Relaxed structures from a DFT study of gaseous LaCl2Br; name: bromodichlorolanthanum

They can include metastable forms and fragments. An ion may have rearranged or come apart. Learned potentials proposed many of the starting structures.

The neutral form of LaCl2Br (1 Br, 2 Cl and 1 La atoms, singlet), relaxed in ωB97X-D3(BJ):
4
pbc="F F F"
La -0.154 -0.015 0.062
Cl -1.108 1.676 -1.654
Cl 0.648 0.842 2.371
Br 0.615 -2.503 -0.779

The cation of LaCl2Br (1 Br, 2 Cl and 1 La atoms, charge +1, doublet), relaxed in ωB97X-D3(BJ):
4
pbc="F F F"
La -1.094 -0.024 0.024
Cl -0.804 1.756 -1.701
Cl 0.817 0.087 1.824
Br 1.08 -1.818 -0.147

The anion of LaCl2Br (1 Br, 2 Cl and 1 La atoms, charge -1, doublet), relaxed in ωB97X-D3(BJ):
4
pbc="F F F"
La -0.336 -0.085 0.124
Cl -1.026 1.736 -1.7
Cl 0.646 0.864 2.417
Br 0.717 -2.515 -0.842

The neutral form of LaClBr (1 Br, 1 Cl and 1 La atoms, doublet), relaxed in ωB97X-D3(BJ):
3
pbc="F F F"
La 0.313 0.807 0.28
Cl -2.014 0.054 1.049
Br 1.701 -0.861 -1.329

The cation of LaClBr (1 Br, 1 Cl and 1 La atoms, charge +1, singlet), relaxed in ωB97X-D3(BJ):
3
pbc="F F F"
La 0.359 0.884 0.252
Cl -1.859 0.049 0.998
Br 1.5 -0.933 -1.25

The anion of LaClBr (1 Br, 1 Cl and 1 La atoms, charge -1, singlet), relaxed in ωB97X-D3(BJ):
3
pbc="F F F"
La 0.267 0.669 0.249
Cl -2.157 0.174 1.172
Br 1.89 -0.843 -1.421
